Relaxed surfaces of Zr4InTe8 (P-3m1)

Miller indices refer to the conventional cell with roughly a = 8.1 Å, c = 8.0 Å. A slab's termination, or an adsorbate's site, needn't be the most stable one. Unless it was free, the lattice is the bulk crystal's, which may come from another functional.

A (0001) slab (4 In, 32 Te and 16 Zr atoms), relaxed in r2SCAN:
52
Lattice="8.0469 0 0 0 13.9376 0 0 0 31.8588" pbc="T T F"
In 0 0.013 7.831
Te 2.036 1.171 9.944
Te 6.01 1.171 9.944
Te 4.023 4.643 9.939
Te 2.012 8.13 9.923
Te 6.035 8.13 9.923
Te 0 11.587 9.928
Te 0 4.65 9.974
Te 4.023 11.605 9.954
Zr 2.025 3.516 11.727
Zr 6.022 3.516 11.727
Zr 0 7.008 11.695
Zr 4.023 6.971 11.667
Zr 2.024 10.423 11.709
Zr 6.023 10.423 11.709
Zr 0 13.936 11.713
Zr 4.023 13.897 11.741
Te 0 2.326 13.481
Te 4.023 2.309 13.47
Te 2.005 5.824 13.483
Te 6.041 5.824 13.483
Te 0 9.305 13.48
Te 4.023 9.287 13.488
Te 2.004 12.758 13.487
Te 6.043 12.758 13.487
In 0 0.031 15.943
In 4.023 6.938 15.916
Te 2.018 1.144 18.376
Te 6.029 1.144 18.376
Te 4.023 4.643 18.378
Te 0 4.66 18.389
Te 2.02 8.148 18.372
Te 6.027 8.148 18.372
Te 0 11.62 18.371
Te 4.023 11.601 18.379
Zr 1.998 3.453 20.131
Zr 6.049 3.453 20.131
Zr 0 7.009 20.118
Zr 4.023 6.971 20.146
Zr 2 10.484 20.15
Zr 6.047 10.484 20.15
Zr 0 13.935 20.192
Zr 4.023 13.898 20.164
Te 0 2.326 21.92
Te 4.023 2.319 21.884
Te 1.987 5.798 21.914
Te 6.06 5.798 21.914
Te 0 9.301 21.905
Te 4.023 9.319 21.931
Te 2.011 12.776 21.935
Te 6.036 12.776 21.935
In 4.023 6.956 24.027

A (0001) slab (2 In, 16 Te and 8 Zr atoms), relaxed in r2SCAN with the first 9 atoms held:
26
Lattice="8.0469 0 0 -4.0234 6.9688 0 0 0 29.4189" pbc="T T F"
In 0 0 13.49
Te 2.017 1.164 15.929
Te 6.03 1.164 15.929
Te 0 4.646 15.948
Te 4.023 4.64 15.929
Zr 0 0 17.704
Zr 4.023 0 17.704
Zr -2.012 3.484 17.704
Zr 2.012 3.484 17.704
Te 2.016 1.164 7.53
Te 6.031 1.164 7.53
Te 4.023 4.641 7.53
Te 0 4.646 7.573
Zr 0 0 9.262
Zr 4.023 0.021 9.297
Zr 2.03 3.474 9.297
Zr 6.017 3.474 9.297
Te 0 2.325 11.066
Te 4.023 2.323 11.088
Te -2.01 5.806 11.066
Te 2.01 5.806 11.066
Te 0 2.342 19.498
Te 4.023 2.323 19.466
Te -1.995 5.798 19.498
Te 1.995 5.798 19.498
In 0 0 21.582
